Relaxed structures from a DFT study of atomic Br adsorbed on Mo(110) precovered with 14.3 Si per nm²

They can include metastable forms and reference structures, such as a clean host or a free molecule. Learned potentials proposed many of the starting structures, and made any amorphous part.

A slab (BrMo64Si16), relaxed in rev-vdW-DF2 with the first 32 atoms held:
81
Lattice="10.9074 0 0 -3.6358 10.2836 0 0 0 25" pbc="T T F"
Mo 0 0 6
Mo 2.727 0 6
Mo 5.454 0 6
Mo 8.181 0 6
Mo -0.909 2.571 6
Mo 1.818 2.571 6
Mo 4.545 2.571 6
Mo 7.272 2.571 6
Mo -1.818 5.142 6
Mo 0.909 5.142 6
Mo 3.636 5.142 6
Mo 6.363 5.142 6
Mo -2.727 7.713 6
Mo 0 7.713 6
Mo 2.727 7.713 6
Mo 5.454 7.713 6
Mo 0.909 1.285 8.226
Mo 3.636 1.285 8.226
Mo 6.363 1.285 8.226
Mo 9.089 1.285 8.226
Mo 0 3.856 8.226
Mo 2.727 3.856 8.226
Mo 5.454 3.856 8.226
Mo 8.181 3.856 8.226
Mo -0.909 6.427 8.226
Mo 1.818 6.427 8.226
Mo 4.545 6.427 8.226
Mo 7.272 6.427 8.226
Mo -1.818 8.998 8.226
Mo 0.909 8.998 8.226
Mo 3.636 8.998 8.226
Mo 6.363 8.998 8.226
Mo -0.002 0.014 10.432
Mo 7.267 2.569 10.436
Mo -1.793 5.138 10.435
Mo 6.358 5.133 10.413
Mo 0.002 7.694 10.447
Mo 5.446 7.715 10.41
Mo 8.182 7.698 10.433
Mo 2.722 0.002 10.466
Mo 5.441 0.001 10.464
Mo 8.174 0.011 10.473
Mo 1.815 2.574 10.488
Mo 4.528 2.577 10.492
Mo 9.996 2.562 10.466
Mo 0.922 5.13 10.465
Mo 3.639 5.144 10.458
Mo 2.731 7.728 10.451
Mo 6.372 1.264 12.62
Mo 8.136 3.877 12.566
Mo 7.299 6.426 12.611
Mo 1.839 6.454 12.646
Mo 4.624 6.459 12.632
Mo -1.822 8.986 12.64
Mo 0.882 8.993 12.626
Mo 6.356 8.997 12.556
Mo 0.916 1.267 12.67
Mo 2.73 3.848 12.703
Mo 5.453 3.86 12.723
Mo -0.93 6.426 12.71
Mo 3.613 8.979 12.733
Mo 3.649 1.28 12.825
Mo 9.108 1.279 12.765
Mo -0.037 3.841 12.751
Si 7.233 2.705 14.64
Si 1.202 5.088 14.588
Si 5.303 0.115 14.712
Si 3.943 5.087 14.654
Si 6.419 7.632 14.739
Si 7.165 10.056 14.701
Si 7.762 0.287 14.846
Si 2.14 2.422 14.84
Si 1.69 7.916 14.842
Si -0.254 2.175 14.935
Si 4.72 2.733 14.945
Si 9.226 4.125 14.859
Si -0.673 7.974 14.861
Si -1.291 10.279 14.88
Si 8.499 6.382 14.97
Si 4.069 7.505 14.997
Br 0.986 5.143 16.862

A slab (BrMo64Si16), relaxed in rev-vdW-DF2 with the first 32 atoms held:
81
Lattice="10.9074 0 0 -3.6358 10.2836 0 0 0 25" pbc="T T F"
Mo 0 0 6
Mo 2.727 0 6
Mo 5.454 0 6
Mo 8.181 0 6
Mo -0.909 2.571 6
Mo 1.818 2.571 6
Mo 4.545 2.571 6
Mo 7.272 2.571 6
Mo -1.818 5.142 6
Mo 0.909 5.142 6
Mo 3.636 5.142 6
Mo 6.363 5.142 6
Mo -2.727 7.713 6
Mo 0 7.713 6
Mo 2.727 7.713 6
Mo 5.454 7.713 6
Mo 0.909 1.285 8.226
Mo 3.636 1.285 8.226
Mo 6.363 1.285 8.226
Mo 9.089 1.285 8.226
Mo 0 3.856 8.226
Mo 2.727 3.856 8.226
Mo 5.454 3.856 8.226
Mo 8.181 3.856 8.226
Mo -0.909 6.427 8.226
Mo 1.818 6.427 8.226
Mo 4.545 6.427 8.226
Mo 7.272 6.427 8.226
Mo -1.818 8.998 8.226
Mo 0.909 8.998 8.226
Mo 3.636 8.998 8.226
Mo 6.363 8.998 8.226
Mo 10.896 0.018 10.438
Mo 7.279 2.566 10.438
Mo -1.792 5.145 10.431
Mo 3.642 5.143 10.448
Mo 6.36 5.136 10.412
Mo 5.441 7.72 10.419
Mo 8.179 7.701 10.437
Mo 2.726 0.001 10.465
Mo 8.165 0.007 10.469
Mo -0.907 2.57 10.462
Mo 1.825 2.566 10.475
Mo 4.544 2.571 10.479
Mo 0.919 5.133 10.465
Mo -0.001 7.694 10.451
Mo 2.725 7.723 10.451
Mo 1.811 10.279 10.467
Mo 6.328 1.299 12.607
Mo 2.719 3.863 12.65
Mo 8.148 3.886 12.563
Mo 7.299 6.437 12.615
Mo 4.617 6.45 12.629
Mo -1.82 9.007 12.644
Mo 0.892 8.974 12.632
Mo 6.362 8.993 12.578
Mo 0.921 1.27 12.667
Mo -0.013 3.818 12.734
Mo 5.442 3.88 12.715
Mo -0.917 6.409 12.688
Mo 1.845 6.432 12.677
Mo 3.628 1.3 12.822
Mo 9.106 1.266 12.768
Mo 3.625 8.992 12.777
Si 7.121 2.881 14.637
Si 5.179 0.156 14.717
Si 7.696 0.425 14.719
Si 3.756 5.15 14.654
Si 7.326 9.974 14.701
Si 1.932 2.591 14.805
Si 1.215 5.056 14.784
Si 6.442 7.621 14.775
Si -0.637 8 14.82
Si 2.45 0.068 14.913
Si -0.438 2.046 14.901
Si 4.562 2.832 14.919
Si 9.296 4.175 14.854
Si 1.718 7.958 14.893
Si 8.546 6.42 14.957
Si 4.088 7.519 14.981
Br 8.106 0.072 16.947

A slab (Mo64Si16), relaxed in rev-vdW-DF2 with the first 32 atoms held:
80
Lattice="10.9074 0 0 -3.6358 10.2836 0 0 0 25" pbc="T T F"
Mo 0 0 6
Mo 2.727 0 6
Mo 5.454 0 6
Mo 8.181 0 6
Mo -0.909 2.571 6
Mo 1.818 2.571 6
Mo 4.545 2.571 6
Mo 7.272 2.571 6
Mo -1.818 5.142 6
Mo 0.909 5.142 6
Mo 3.636 5.142 6
Mo 6.363 5.142 6
Mo -2.727 7.713 6
Mo 0 7.713 6
Mo 2.727 7.713 6
Mo 5.454 7.713 6
Mo 0.909 1.285 8.226
Mo 3.636 1.285 8.226
Mo 6.363 1.285 8.226
Mo 9.089 1.285 8.226
Mo 0 3.856 8.226
Mo 2.727 3.856 8.226
Mo 5.454 3.856 8.226
Mo 8.181 3.856 8.226
Mo -0.909 6.427 8.226
Mo 1.818 6.427 8.226
Mo 4.545 6.427 8.226
Mo 7.272 6.427 8.226
Mo -1.818 8.998 8.226
Mo 0.909 8.998 8.226
Mo 3.636 8.998 8.226
Mo 6.363 8.998 8.226
Mo -0.006 0.019 10.433
Mo 7.271 2.57 10.438
Mo -1.791 5.145 10.44
Mo 3.646 5.145 10.447
Mo 6.361 5.136 10.418
Mo 2.729 7.729 10.448
Mo 5.446 7.715 10.41
Mo 8.179 7.699 10.437
Mo 2.726 0.001 10.472
Mo 5.438 0.003 10.464
Mo 8.167 0.011 10.462
Mo 1.824 2.569 10.478
Mo 4.54 2.573 10.48
Mo 9.998 2.568 10.474
Mo 0.919 5.129 10.46
Mo -0.001 7.696 10.451
Mo 6.357 1.271 12.626
Mo 8.145 3.876 12.571
Mo 1.845 6.424 12.639
Mo 7.295 6.432 12.614
Mo 4.613 6.466 12.646
Mo -1.826 9 12.643
Mo 0.888 8.957 12.648
Mo 6.352 9.002 12.555
Mo 0.911 1.276 12.678
Mo -0.002 3.837 12.739
Mo 2.733 3.861 12.667
Mo 5.45 3.877 12.713
Mo -0.93 6.414 12.714
Mo 3.614 8.997 12.705
Mo 3.635 1.286 12.811
Mo 9.101 1.275 12.766
Si 7.203 2.765 14.638
Si 5.254 0.108 14.702
Si 3.806 5.152 14.671
Si 6.383 7.63 14.736
Si 7.194 10.037 14.697
Si 1.975 2.598 14.822
Si 9.293 4.231 14.839
Si 1.251 5.093 14.776
Si 2.365 0.093 14.881
Si 7.691 0.335 14.858
Si -0.402 2.137 14.91
Si 4.612 2.79 14.896
Si 1.614 7.807 14.879
Si -0.722 8.037 14.864
Si 8.487 6.445 14.985
Si 4.033 7.615 14.973
